Relaxed point defects in BaHfS2Se (Pnma)

Each is one defect in a periodic cell, named by the atoms that it adds and removes. Nearby atoms may have rearranged, and its site needn't be the most stable one. Unless it was free, the lattice is the bulk crystal's, which may come from another functional.

S in place of one Ba atom (Ba11Hf12S25Se12, charge -2), relaxed in r2SCAN:
60
Lattice="8.7469 3.917 0 -8.7469 7.834 0 0 -3.917 14.776" pbc="T T T"
S -5.86 6.849 0.018
S 2.897 2.903 0.061
S -2.883 4.878 0.056
S 5.911 4.891 0.093
S 2.906 6.874 0.068
S -2.865 8.795 0.069
Hf 1.534 0.976 0.947
Hf 1.583 4.883 0.865
Hf 1.537 8.788 0.937
Se -0.222 2.962 1.596
Se -0.235 6.834 1.591
Se -0.229 10.763 1.618
Ba -3.704 2.944 2.566
Ba 5.044 2.961 2.555
Ba -3.707 6.861 2.565
S 2.562 0.972 3.137
S -6.181 4.915 3.128
S 2.555 4.91 3.095
S -1.799 1.002 4.316
S -1.831 4.914 4.324
S -1.806 8.832 4.272
Ba 0.679 2.961 4.821
Ba 0.687 6.884 4.818
Ba 0.701 -0.962 4.881
Se -4.609 2.961 5.833
Se 4.126 2.995 5.78
Se -4.638 6.89 5.896
Hf 5.891 1.006 6.439
Hf -2.841 0.984 6.481
Hf -2.869 4.894 6.489
S 1.494 4.955 7.327
S 1.521 1.007 7.427
S -1.485 2.97 7.411
S 7.291 2.981 7.366
S -7.234 4.914 7.364
S -1.5 6.873 7.369
Hf 2.864 3.041 8.29
Hf 2.821 6.939 8.315
Hf 2.951 -0.829 8.455
Se 4.744 1.175 8.843
Se 4.637 4.939 8.944
Se -4.115 4.92 8.984
Ba 7.781 0.847 9.972
Ba -0.674 0.988 9.99
Ba -0.655 4.901 9.978
S 1.413 -1.385 10.333
S 1.748 3.033 10.376
S 1.84 6.831 10.493
S 2.919 -0.1 10.833
S -2.574 2.924 11.745
S 6.28 2.933 11.715
S -2.478 6.79 11.759
Ba 3.708 4.672 12.225
Ba -5.023 5.025 12.26
Se 0.267 0.973 13.236
Se 0.272 -2.96 13.262
Se 0.266 4.865 13.269
Hf -1.504 -0.996 13.889
Hf -1.499 2.912 13.894
Hf -1.507 6.872 13.924

S in place of one Ba atom (Ba11Hf12S25Se12, charge -4), loosely relaxed in r2SCAN:
60
Lattice="8.7469 3.917 0 -8.7469 7.834 0 0 -3.917 14.776" pbc="T T T"
S -5.866 6.859 0.005
S -2.819 8.816 0.042
S -2.865 4.903 0.064
S 3.099 2.615 0.23
Hf 1.965 4.914 0.244
S 5.991 4.891 0.161
S 3.099 7.19 0.283
Hf 1.525 0.956 0.972
Hf 1.505 8.84 0.972
Se -0.076 3.052 1.449
Se -0.123 6.783 1.446
Se -0.286 10.766 1.647
Ba -3.722 6.853 2.489
Ba 5.061 2.927 2.593
Ba -3.661 2.971 2.593
S 2.676 4.91 2.835
S 2.526 0.903 3.205
S -6.225 4.977 3.205
S -1.794 1.019 4.345
S -1.81 4.918 4.316
S -1.834 8.758 4.326
Ba 0.764 2.997 4.641
Ba 0.757 6.816 4.645
Ba 0.61 -0.993 4.829
Se -4.611 2.94 5.813
Se 4.129 2.956 5.782
Se -4.631 6.841 5.799
Hf 5.848 0.945 6.494
Hf -2.871 0.982 6.49
Hf -2.866 4.903 6.477
S 1.448 0.981 7.231
S -7.282 4.848 7.295
S 1.468 4.927 7.263
S 7.212 2.924 7.406
S -1.52 2.958 7.409
S -1.521 6.853 7.427
Hf 2.779 2.914 8.232
Hf -5.958 6.882 8.258
Hf 2.804 6.85 8.288
Se 4.543 0.978 8.919
Se -4.181 4.918 8.922
Se 4.56 4.861 8.93
Ba -0.782 0.982 9.958
Ba -0.732 4.897 10.004
Ba -0.67 8.786 9.968
S 1.644 -0.962 10.301
S 1.62 2.937 10.269
S 1.839 6.829 10.452
S 6.345 2.864 11.675
S -2.669 2.954 11.709
S -2.399 6.881 11.712
Ba -5.068 5.323 12.243
Ba 3.658 4.328 12.253
S 3.214 1.018 12.958
Se 0.088 0.987 13.099
Se 0.31 -2.945 13.246
Se 0.279 4.883 13.232
Hf -1.534 2.918 13.846
Hf -1.505 -0.998 13.902
Hf -1.478 6.886 13.907

S in place of one Ba atom (Ba11Hf12S25Se12, charge +1, atomic moments summing to 0.7 μB), relaxed in r2SCAN:
60
Lattice="8.7469 3.917 0 -8.7469 7.834 0 0 -3.917 14.776" pbc="T T T"
S 2.856 2.918 0.024
S -2.932 4.856 0.014
S -2.911 8.84 0.003
S 5.873 4.892 0.14
Hf 1.541 4.915 0.814
Hf 1.555 0.977 0.894
Hf 1.5 8.762 0.886
Se -0.284 6.846 1.518
Se -0.242 2.95 1.659
Se -0.251 10.768 1.665
Ba -3.739 6.853 2.541
Ba -3.793 2.937 2.61
Ba 4.943 2.943 2.612
S 2.478 4.896 3.042
S 2.504 0.96 3.098
S -6.25 4.905 3.068
S -1.853 0.977 4.305
S -1.866 4.892 4.295
S -1.838 8.814 4.257
Ba 0.635 6.849 4.786
Ba 0.652 -0.975 4.855
Ba 0.641 2.943 4.856
Se -4.642 2.935 5.834
Se 4.11 2.926 5.847
Se -4.63 6.88 5.828
Hf 5.913 0.975 6.421
Hf -2.879 0.973 6.467
Hf -2.887 4.899 6.464
S -7.226 4.86 7.34
S 1.48 0.976 7.362
S -1.52 2.947 7.399
S 7.249 2.932 7.387
S 1.48 4.927 7.367
S -1.498 6.861 7.377
Hf 2.783 2.972 8.311
Hf -5.929 6.831 8.301
Hf 2.897 6.843 8.31
Se 4.582 0.985 8.882
Se -4.121 4.925 8.974
Se 4.621 4.851 8.976
Ba -0.495 8.805 9.798
Ba -0.653 0.988 9.889
Ba -0.659 4.881 9.88
S 1.776 -0.935 10.426
S 1.739 2.918 10.433
S 1.836 6.848 10.473
S 5.028 0.975 11.711
S -2.63 2.937 11.689
S 6.174 2.68 11.755
S -2.571 7.102 11.758
Ba 3.598 4.747 12.198
Ba -5.136 5.044 12.211
Se 0.221 -2.944 13.246
Se 0.143 0.913 13.161
Se 0.15 4.939 13.173
Hf -1.566 2.92 13.836
Hf -1.438 -0.986 14.166
Hf -1.45 6.899 14.175
S -5.9 2.932 14.743
S 2.841 2.952 14.749

S in place of one Ba atom (Ba11Hf12S25Se12, charge -3, atomic moments summing to 0.7 μB), loosely relaxed in r2SCAN:
60
Lattice="8.7469 3.917 0 -8.7469 7.834 0 0 -3.917 14.776" pbc="T T T"
S -2.816 4.892 0.014
S -5.858 6.86 0
S -2.821 8.801 0.02
S 5.91 4.891 0.081
S 3.057 2.665 0.202
S 3.091 7.165 0.264
Hf 1.868 4.929 0.445
Hf 1.522 0.962 0.966
Hf 1.524 8.847 0.97
Se -0.107 3.048 1.468
Se -0.115 6.766 1.454
Se -0.295 10.771 1.619
Ba -3.705 6.856 2.505
Ba 5.059 2.92 2.59
Ba -3.651 2.963 2.597
S 2.652 4.907 2.879
S 2.527 0.911 3.18
S -6.219 4.974 3.189
S -1.795 1.001 4.328
S -1.813 4.917 4.315
S -1.834 8.763 4.318
Ba 0.736 2.981 4.696
Ba 0.731 6.833 4.699
Ba 0.617 -0.994 4.838
Se -4.605 2.935 5.813
Se 4.129 2.957 5.793
Se -4.625 6.843 5.795
Hf 5.851 0.948 6.496
Hf -2.863 0.978 6.485
Hf -2.869 4.901 6.485
S 1.46 0.976 7.263
S -7.269 4.848 7.316
S 1.483 4.928 7.284
S 7.223 2.922 7.403
S -1.503 2.957 7.394
S -1.507 6.854 7.41
Hf 2.802 2.913 8.256
Hf -5.933 6.878 8.267
Hf 2.823 6.851 8.294
Se 4.563 0.976 8.934
Se -4.16 4.912 8.937
Se 4.584 4.864 8.929
Ba -0.737 0.978 9.931
Ba -0.711 4.901 9.976
Ba -0.676 8.782 9.962
S 1.666 -0.988 10.313
S 1.639 2.955 10.29
S 1.858 6.839 10.472
S -2.628 2.938 11.705
S 6.317 2.888 11.673
S -2.431 6.869 11.702
Ba 3.664 4.475 12.229
Ba -5.061 5.221 12.222
S 2.98 1.067 12.913
Se 0.192 0.973 13.091
Se 0.299 -2.962 13.232
Se 0.285 4.888 13.214
Hf -1.507 2.94 13.839
Hf -1.506 -1.037 13.872
Hf -1.488 6.873 13.876

S in place of one Hf atom (Ba12Hf11S25Se12, charge -2), loosely relaxed in r2SCAN:
60
Lattice="8.7469 3.917 0 -8.7469 7.834 0 0 -3.917 14.776" pbc="T T T"
S 6.027 4.918 0.053
Hf 1.675 4.915 0.821
Hf 1.608 8.815 0.836
Se -0.196 6.819 1.506
Se -0.25 3.251 1.604
Se -0.334 10.415 1.569
S 0.868 1.046 1.997
Ba 5.032 2.944 2.431
Ba -3.737 6.849 2.427
Ba -3.692 2.965 2.527
S -6.17 4.897 3.083
S 2.606 4.911 3.079
S 2.56 1.03 3.206
S -1.901 0.978 4.285
S -1.878 4.939 4.33
S -1.88 8.775 4.31
Ba 0.6 -0.963 4.73
Ba 0.672 6.862 4.733
Ba 0.609 2.949 4.786
Se 4.097 2.929 5.796
Se -4.654 2.953 5.814
Se -4.661 6.872 5.8
Hf -2.902 0.973 6.465
Hf 5.861 0.967 6.478
Hf -2.908 4.907 6.493
S 1.459 0.974 7.342
S -7.291 4.892 7.344
S 1.464 4.9 7.337
S -1.527 2.943 7.389
S 7.226 2.948 7.383
S -1.521 6.855 7.409
Hf 2.828 2.937 8.256
Hf -5.922 6.848 8.274
Hf 2.83 6.868 8.28
Se 4.591 0.976 8.931
Se 4.596 4.887 8.92
Se -4.165 4.898 8.965
Ba -0.665 0.981 9.945
Ba -0.693 4.89 9.964
Ba -0.674 8.79 10.005
S 1.811 -0.982 10.442
S 1.812 2.941 10.423
S 1.813 6.845 10.445
S -2.562 2.937 11.675
S 6.26 2.939 11.677
S -2.553 6.814 11.714
Ba 3.771 0.985 12.21
Ba 3.753 4.87 12.212
Ba -5.15 4.88 12.472
Se 0.313 1.006 13.138
Se 0.283 4.844 13.144
Se 0.305 -2.966 13.218
Hf -1.365 -1.015 13.828
Hf -1.478 2.93 13.842
Hf -1.384 6.892 13.842
S 3.023 -0.751 14.672
S -5.759 2.701 14.679
S 3.003 2.946 14.713
S -2.768 0.925 14.762
S -2.858 4.862 14.756

S in place of one Hf atom (Ba12Hf11S25Se12, charge -1, atomic moments summing to 0.6 μB), loosely relaxed in r2SCAN:
60
Lattice="8.7469 3.917 0 -8.7469 7.834 0 0 -3.917 14.776" pbc="T T T"
S -2.737 4.826 0.04
S 5.991 4.919 0.044
S -2.828 8.814 0.034
Hf 1.676 4.932 0.826
Hf 1.629 8.811 0.849
S 1.056 1.048 1.55
Se -0.186 6.835 1.529
Se -0.205 3.094 1.592
Se -0.277 10.568 1.585
Ba -3.699 2.946 2.547
Ba 5.012 2.952 2.465
Ba -3.741 6.853 2.459
S 2.359 1.02 3.135
S -6.169 4.898 3.092
S 2.583 4.902 3.086
S -1.83 0.972 4.285
S -1.874 4.926 4.304
S -1.878 8.79 4.288
Ba 0.671 6.859 4.75
Ba -8.151 6.812 4.844
Ba 0.592 3 4.881
Se -4.654 2.942 5.812
Se 4.086 2.924 5.777
Se -4.677 6.875 5.793
Hf -2.898 0.967 6.451
Hf 5.857 0.959 6.463
Hf -2.909 4.902 6.476
S 1.463 0.975 7.354
S -1.539 2.943 7.391
S 7.214 2.939 7.385
S -7.284 4.885 7.359
S 1.467 4.901 7.363
S -1.526 6.855 7.391
Hf 2.839 2.938 8.273
Hf -5.916 6.849 8.301
Hf 2.837 6.868 8.298
Se 4.6 0.971 8.928
Se 4.608 4.886 8.917
Se -4.151 4.898 8.953
Ba -0.672 0.983 9.951
Ba -0.69 4.89 9.967
Ba -0.676 8.797 9.986
S 1.815 2.944 10.433
S 1.807 -0.982 10.46
S 1.818 6.849 10.462
S -2.568 2.946 11.714
S 6.237 2.943 11.665
S -2.565 6.815 11.703
Ba 3.756 0.987 12.194
Ba 3.748 4.878 12.204
Ba -5.149 4.89 12.471
Se 0.277 -2.971 13.199
Se 0.302 1 13.16
Se 0.27 4.861 13.172
Hf -1.403 -1.028 13.808
Hf -1.435 6.884 13.83
Hf -1.463 2.921 13.863
S 3.029 -0.733 14.688
S -5.737 2.696 14.696
S 3.003 2.952 14.721

Se in place of one Ba atom (Ba11Hf12S24Se13, charge +2), loosely relaxed in r2SCAN:
60
Lattice="8.7469 3.917 0 -8.7469 7.834 0 0 -3.917 14.776" pbc="T T T"
S 2.821 2.918 0.02
S -2.956 4.854 0.01
S 5.783 4.895 0
S -2.935 8.841 -0.001
Hf 1.507 4.911 0.817
Hf 1.52 0.981 0.895
Hf 1.462 8.765 0.895
Se -0.312 6.842 1.528
Se -0.291 2.939 1.643
Se -0.299 10.785 1.651
Ba -3.754 6.858 2.54
Ba -3.807 2.932 2.598
Ba 4.926 2.945 2.599
S 2.467 4.879 3.043
S 2.494 0.97 3.098
S -6.26 4.915 3.073
S -1.789 8.821 4.243
S -1.863 0.966 4.309
S -1.874 4.898 4.299
Ba 0.632 2.935 4.849
Ba 0.66 6.838 4.769
Ba 0.689 -0.955 4.851
Se -4.627 2.934 5.843
Se 4.166 2.864 5.929
Se -4.577 6.942 5.918
Hf -2.703 8.816 6.4
Hf -2.857 0.976 6.478
Hf -2.862 4.896 6.472
S -7.218 4.858 7.343
S 1.553 0.98 7.404
S -1.493 2.941 7.406
S 7.3 2.937 7.407
S 1.484 4.93 7.367
S -1.454 6.861 7.395
Hf 2.758 3.045 8.324
Hf -5.95 6.754 8.316
Hf 2.934 6.838 8.322
Se 4.589 0.988 9.024
Se -4.105 4.913 8.983
Se 4.636 4.861 8.984
Ba -0.435 8.807 9.846
Ba -0.605 0.993 9.891
Ba -0.649 4.87 9.89
S 1.831 -0.927 10.472
S 1.782 2.922 10.471
S 1.848 6.834 10.467
Se 4.888 0.979 11.466
S 6.178 2.77 11.674
S -2.623 2.932 11.681
S -2.575 7.018 11.685
Ba 3.595 4.791 12.234
Ba -5.141 4.991 12.246
Se 0.191 -2.947 13.23
Se 0.122 0.913 13.154
Se 0.127 4.943 13.17
Hf -1.583 2.918 13.834
Hf -1.47 -0.987 14.14
Hf -1.481 6.896 14.151
S -5.932 2.932 14.761
S 2.798 2.954 14.75

Se in place of one Ba atom (Ba11Hf12S24Se13, charge -2), relaxed in r2SCAN:
60
Lattice="8.7469 3.917 0 -8.7469 7.834 0 0 -3.917 14.776" pbc="T T T"
S -5.86 6.845 0.027
S 2.901 2.902 0.07
S -2.883 4.879 0.063
S 5.914 4.891 0.1
S 2.908 6.871 0.067
S -2.858 8.791 0.08
Hf 1.587 4.88 0.873
Hf 1.539 8.783 0.947
Hf 1.537 0.979 0.954
Se -0.219 2.961 1.602
Se -0.231 6.832 1.599
Se -0.224 10.765 1.625
Ba -3.701 2.947 2.571
Ba 5.049 2.961 2.56
Ba -3.702 6.864 2.572
S 2.564 0.973 3.142
S -6.176 4.918 3.137
S 2.561 4.911 3.101
S -1.795 1.008 4.317
S -1.828 4.918 4.332
S -1.795 8.836 4.268
Ba 0.683 2.965 4.824
Ba 0.694 6.89 4.822
Ba 0.707 -0.957 4.889
Se -4.607 2.971 5.834
Se 4.13 3.004 5.78
Se -4.635 6.896 5.903
Hf 5.899 1.01 6.433
Hf -2.836 0.989 6.481
Hf -2.869 4.899 6.497
S 1.492 4.971 7.319
S 1.535 1.02 7.428
S -1.478 2.975 7.411
S 7.296 2.992 7.366
S -7.23 4.925 7.369
S -1.497 6.879 7.372
Hf 2.86 3.069 8.281
Hf 2.824 6.954 8.317
Hf 2.965 -0.812 8.467
Se 4.747 1.2 8.826
Se 4.64 4.952 8.945
Se -4.113 4.923 8.995
Ba 7.765 0.837 9.991
Ba -0.671 0.992 9.985
Ba -0.656 4.903 9.976
S 1.386 -1.385 10.285
S 1.744 3.057 10.366
S 1.841 6.829 10.493
Se 2.958 -0.051 11.006
S 6.276 2.935 11.724
S -2.563 2.916 11.751
S -2.476 6.771 11.778
Ba 3.706 4.667 12.225
Ba -5.009 4.961 12.292
Se 0.273 -2.956 13.263
Se 0.264 0.972 13.251
Se 0.271 4.867 13.277
Hf -1.504 -0.997 13.896
Hf -1.493 2.909 13.903
Hf -1.499 6.873 13.936

Se in place of one Ba atom (Ba11Hf12S24Se13, charge -4), loosely relaxed in r2SCAN:
60
Lattice="8.7469 3.917 0 -8.7469 7.834 0 0 -3.917 14.776" pbc="T T T"
S -5.868 6.853 0.008
S -2.815 8.806 0.045
S -2.877 4.901 0.065
S 5.991 4.9 0.154
S 3.072 7.153 0.243
S 3.09 2.612 0.259
Hf 1.905 4.892 0.374
Hf 1.519 0.951 0.987
Hf 1.515 8.832 0.975
Se -0.09 3.049 1.467
Se -0.118 6.767 1.458
Se -0.286 10.751 1.648
Ba -3.729 6.86 2.482
Ba 5.073 2.918 2.593
Ba -3.671 2.967 2.571
S 2.659 4.902 2.855
S 2.506 0.907 3.224
S -6.22 4.963 3.204
S -1.792 1.019 4.333
S -1.824 4.918 4.311
S -1.841 8.751 4.33
Ba 0.733 3.003 4.679
Ba 0.73 6.812 4.672
Ba 0.601 -1.001 4.83
Se -4.617 2.938 5.806
Se 4.121 2.966 5.783
Se -4.628 6.84 5.787
Hf -2.872 0.995 6.479
Hf 5.834 0.965 6.497
Hf -2.872 4.911 6.475
S 1.446 0.987 7.237
S -7.281 4.848 7.275
S 1.471 4.925 7.263
S 7.214 2.931 7.405
S -1.513 2.956 7.402
S -1.518 6.856 7.41
Hf 2.789 2.914 8.241
Hf -5.955 6.871 8.242
Hf 2.809 6.85 8.284
Se 4.546 0.972 8.925
Se -4.178 4.916 8.919
Se 4.573 4.87 8.918
Ba -0.75 0.994 9.958
Ba -0.711 4.898 9.983
Ba -0.682 8.788 9.955
S 1.642 -0.977 10.28
S 1.649 2.953 10.286
S 1.837 6.844 10.45
S 6.34 2.879 11.665
S -2.647 2.964 11.703
S -2.388 6.872 11.704
Ba 3.687 4.434 12.25
Ba -5.074 5.352 12.244
Se 3.238 0.95 12.869
Se 0.113 0.984 13.118
Se 0.287 4.884 13.245
Se 0.315 -2.944 13.257
Hf -1.516 2.909 13.841
Hf -1.496 -0.991 13.883
Hf -1.468 6.878 13.902

Se in place of one Ba atom (Ba11Hf12S24Se13, charge +1, atomic moments summing to 0.7 μB), relaxed in r2SCAN:
60
Lattice="8.7469 3.917 0 -8.7469 7.834 0 0 -3.917 14.776" pbc="T T T"
S 2.856 2.912 0.016
S -2.936 4.872 0.034
S -2.911 8.831 0.012
S 5.88 4.895 0.149
Hf 1.557 4.911 0.821
Hf 1.562 0.97 0.906
Hf 1.501 8.757 0.898
Se -0.278 6.843 1.523
Se -0.234 2.949 1.651
Se -0.251 10.77 1.666
Ba -3.733 6.858 2.55
Ba -3.779 2.941 2.618
Ba 4.949 2.932 2.616
S 2.494 4.892 3.048
S 2.509 0.957 3.112
S -6.238 4.908 3.076
S -1.845 0.972 4.298
S -1.853 4.897 4.294
S -1.819 8.816 4.256
Ba 0.646 6.85 4.779
Ba 0.661 -0.973 4.857
Ba 0.646 2.939 4.852
Se -4.637 2.934 5.83
Se 4.12 2.922 5.838
Se -4.621 6.881 5.825
Hf 5.924 0.974 6.415
Hf -2.872 0.967 6.464
Hf -2.878 4.899 6.463
S -7.237 4.87 7.328
S 1.483 4.919 7.346
S 1.485 0.978 7.353
S -1.512 2.943 7.393
S 7.256 2.932 7.386
S -1.486 6.861 7.374
Hf 2.793 2.973 8.299
Hf -5.932 6.833 8.291
Hf 2.885 6.852 8.297
Se 4.593 0.981 8.882
Se -4.12 4.915 8.96
Se 4.62 4.871 8.957
Ba -0.524 8.81 9.813
Ba -0.643 0.99 9.872
Ba -0.656 4.878 9.856
S 1.776 -0.945 10.423
S 1.747 2.926 10.423
S 1.811 6.848 10.456
S -2.616 2.934 11.691
Se 4.858 0.972 11.76
S 6.156 2.762 11.773
S -2.58 7.024 11.775
Ba 3.582 4.786 12.192
Ba -5.151 5.004 12.207
Se 0.152 0.919 13.172
Se 0.158 4.937 13.183
Se 0.208 -2.939 13.252
Hf -1.561 2.922 13.848
Hf -1.445 -0.966 14.164
Hf -1.455 6.889 14.175
S -5.904 2.926 14.743
S 2.847 2.955 14.747

Se in place of one Ba atom (Ba11Hf12S24Se13, charge -3, atomic moments summing to 0.6 μB), loosely relaxed in r2SCAN:
60
Lattice="8.7469 3.917 0 -8.7469 7.834 0 0 -3.917 14.776" pbc="T T T"
S -2.832 4.893 0.02
S -5.86 6.853 0.021
S -2.823 8.801 0.02
S 5.929 4.9 0.078
S 3.058 2.644 0.249
S 3.06 7.14 0.239
Hf 1.855 4.899 0.496
Hf 1.52 0.944 0.994
Hf 1.517 8.838 0.982
Se -0.121 3.033 1.48
Se -0.133 6.772 1.474
Se -0.3 10.762 1.627
Ba -3.731 6.85 2.51
Ba 5.064 2.916 2.595
Ba -3.669 2.969 2.58
S 2.648 4.91 2.899
S 2.512 0.909 3.216
S -6.23 4.951 3.203
S -1.804 1.01 4.317
S -1.829 4.916 4.303
S -1.849 8.757 4.316
Ba 0.718 2.993 4.705
Ba 0.71 6.821 4.709
Ba 0.603 -0.998 4.834
Se -4.622 2.939 5.808
Se 4.116 2.961 5.78
Se -4.634 6.843 5.788
Hf -2.874 0.986 6.472
Hf 5.84 0.962 6.493
Hf -2.875 4.902 6.473
S 1.453 0.986 7.254
S -7.276 4.849 7.294
S 1.475 4.925 7.281
S 7.214 2.931 7.394
S -1.514 2.953 7.389
S -1.519 6.857 7.395
Hf 2.805 2.917 8.249
Hf -5.939 6.876 8.252
Hf 2.813 6.852 8.291
Se 4.557 0.974 8.929
Se -4.166 4.913 8.924
Se 4.587 4.873 8.921
Ba -0.725 0.991 9.932
Ba -0.67 8.784 9.944
Ba -0.701 4.905 9.965
S 1.654 -0.985 10.295
S 1.66 2.963 10.295
S 1.851 6.845 10.467
S 6.353 2.899 11.659
S -2.619 2.955 11.703
S -2.406 6.869 11.69
Ba 3.701 4.498 12.234
Ba -5.07 5.288 12.232
Se 3.171 0.969 12.845
Se 0.211 0.987 13.112
Se 0.296 4.882 13.241
Se 0.315 -2.952 13.255
Hf -1.503 2.937 13.841
Hf -1.488 -1.017 13.867
Hf -1.476 6.868 13.874

Ba in place of one S atom (Ba13Hf12S23Se12, charge +2), loosely relaxed in r2SCAN:
60
Lattice="8.7469 3.917 0 -8.7469 7.834 0 0 -3.917 14.776" pbc="T T T"
S 2.841 2.939 0.005
S -2.915 4.888 0.047
S 5.826 4.864 0.016
S -2.906 8.835 0.043
Hf 1.47 0.974 0.899
Hf 1.491 4.915 0.909
Hf 1.483 8.792 0.886
Se -0.293 10.759 1.508
Se -0.296 2.947 1.554
Se -0.27 6.869 1.608
Ba 4.992 2.933 2.544
Ba -3.725 2.947 2.55
Ba -3.782 6.863 2.556
S 2.468 0.973 3.12
S -6.198 4.862 3.053
S 2.554 4.935 3.072
S -1.796 0.957 4.259
S -1.83 4.953 4.275
S -1.897 8.784 4.309
Ba 0.636 3.068 4.597
Ba -8.168 6.701 4.563
Ba 0.699 6.873 4.901
Se -4.516 2.96 5.833
Se 4.098 2.912 5.89
Se -4.642 6.861 5.908
Hf -2.775 1.043 6.422
Hf 5.945 0.955 6.527
Hf -2.73 4.86 6.46
S -7.165 4.905 7.333
S 1.559 4.942 7.313
S -1.238 2.844 7.356
S 7.393 3.016 7.418
S -1.425 6.861 7.441
Ba 1.199 0.897 7.581
Hf 3.243 3.402 8.33
Hf 2.903 6.858 8.272
Hf -5.452 6.371 8.372
Se 4.492 0.995 8.856
Se -3.926 1.215 9.062
Se -3.848 4.645 9.06
Ba -0.531 4.907 9.935
Ba -0.603 8.81 9.921
S 1.8 -0.871 10.201
S 1.784 2.784 10.173
Ba -0.974 0.994 10.361
S 1.882 6.879 10.471
S -2.57 6.858 11.645
S 6.08 2.861 11.743
S -2.646 2.998 11.818
Ba 3.644 0.937 12.195
Ba -5.076 4.928 12.294
Ba 3.643 4.89 12.296
Se 0.223 -2.92 13.193
Se 0.216 0.968 13.244
Se 0.234 4.865 13.192
Hf -1.548 6.857 13.813
Hf -1.578 -1.01 13.91
Hf -1.543 2.959 13.961
S 2.851 2.922 14.737
S -5.898 2.956 14.766

Ba in place of one S atom (Ba13Hf12S23Se12, charge +4), relaxed in r2SCAN:
60
Lattice="8.7469 3.917 0 -8.7469 7.834 0 0 -3.917 14.776" pbc="T T T"
S 2.814 2.938 0.006
S -2.925 4.89 0.032
S 5.813 4.866 -0.001
S -5.924 6.874 -0.001
S -2.915 8.837 0.025
Hf 1.449 0.971 0.896
Hf 1.47 4.913 0.898
Hf 1.458 8.79 0.876
Se -0.325 2.947 1.525
Se -0.32 10.763 1.488
Se -0.298 6.868 1.593
Ba -3.75 2.943 2.5
Ba 4.965 2.931 2.49
Ba -3.809 6.872 2.503
S -6.204 4.863 3.041
S 2.446 0.975 3.129
S 2.541 4.933 3.065
S -1.812 0.945 4.248
S -1.865 4.968 4.26
S -1.931 8.78 4.295
Ba 0.606 3.076 4.496
Ba -8.176 6.688 4.465
Ba 0.698 6.874 4.774
Se -4.532 2.966 5.841
Se 4.082 2.921 5.909
Se -4.668 6.872 5.918
Hf -2.795 1.02 6.379
Hf -2.741 4.857 6.425
Hf 5.946 0.944 6.491
S -1.283 2.862 7.316
S 7.365 3.016 7.384
S 1.607 4.905 7.353
S -7.113 4.953 7.36
S -1.456 6.856 7.411
Ba 1.161 0.892 7.569
Hf 2.829 6.879 8.279
Hf 3.289 3.384 8.394
Hf -5.371 6.415 8.435
Se 4.485 1.006 8.854
Se -3.926 1.25 9.059
Se -3.847 4.6 9.063
Ba 8.096 0.987 9.995
Ba -0.576 4.901 10.021
S 1.758 2.769 10.143
S 1.798 -0.859 10.17
Ba -0.993 0.99 10.4
S 1.859 6.886 10.46
S -2.597 6.854 11.639
S 6.05 2.865 11.728
S -2.659 3.005 11.804
Ba 3.626 0.946 12.243
Ba -5.088 4.914 12.341
Ba 3.638 4.898 12.336
Se 0.211 -2.916 13.197
Se 0.206 0.965 13.246
Se 0.226 4.87 13.192
Hf -1.564 6.863 13.811
Hf -1.6 -1.005 13.895
Hf -1.559 2.962 13.95
S 2.828 2.925 14.743

Ba in place of one S atom (Ba13Hf12S23Se12, charge +3, atomic moments summing to 0.6 μB), loosely relaxed in r2SCAN:
60
Lattice="8.7469 3.917 0 -8.7469 7.834 0 0 -3.917 14.776" pbc="T T T"
S 2.834 2.939 0.009
S -2.912 4.887 0.044
S 5.826 4.861 0.01
S -2.904 8.839 0.038
Hf 1.467 0.971 0.894
Hf 1.49 4.916 0.906
Hf 1.48 8.79 0.882
Se -0.298 2.949 1.548
Se -0.297 10.759 1.504
Se -0.273 6.871 1.605
Ba -3.728 2.941 2.529
Ba 4.99 2.937 2.523
Ba -3.785 6.866 2.534
S -6.195 4.862 3.047
S 2.461 0.974 3.121
S 2.553 4.932 3.072
S -1.792 0.955 4.263
S -1.833 4.957 4.273
S -1.905 8.781 4.308
Ba -8.162 6.698 4.53
Ba 0.637 3.069 4.566
Ba 0.715 6.873 4.86
Se -4.507 2.964 5.837
Se 4.101 2.918 5.897
Se -4.636 6.859 5.914
Hf -2.781 1.029 6.406
Hf -2.722 4.862 6.447
Hf 5.952 0.951 6.514
S -1.255 2.846 7.343
S 1.582 4.925 7.333
S 7.381 3.013 7.411
S -7.136 4.93 7.35
S -1.434 6.862 7.433
Ba 1.192 0.884 7.58
Hf 2.882 6.866 8.278
Hf 3.262 3.39 8.353
Hf -5.414 6.391 8.4
Se 4.492 0.999 8.852
Se -3.925 1.221 9.061
Se -3.84 4.629 9.061
Ba -0.544 4.906 9.98
Ba -0.612 8.813 9.963
S 1.806 -0.869 10.195
S 1.773 2.774 10.158
Ba -0.98 0.995 10.379
S 1.877 6.88 10.468
S -2.576 6.859 11.649
S 6.077 2.862 11.743
S -2.645 3 11.818
Ba 3.641 0.944 12.214
Ba -5.077 4.919 12.315
Ba 3.646 4.893 12.314
Se 0.222 -2.918 13.195
Se 0.235 4.865 13.196
Se 0.213 0.966 13.251
Hf -1.547 6.86 13.815
Hf -1.582 -1.012 13.911
Hf -1.547 2.962 13.964
S 2.848 2.925 14.741
S -5.901 2.955 14.772
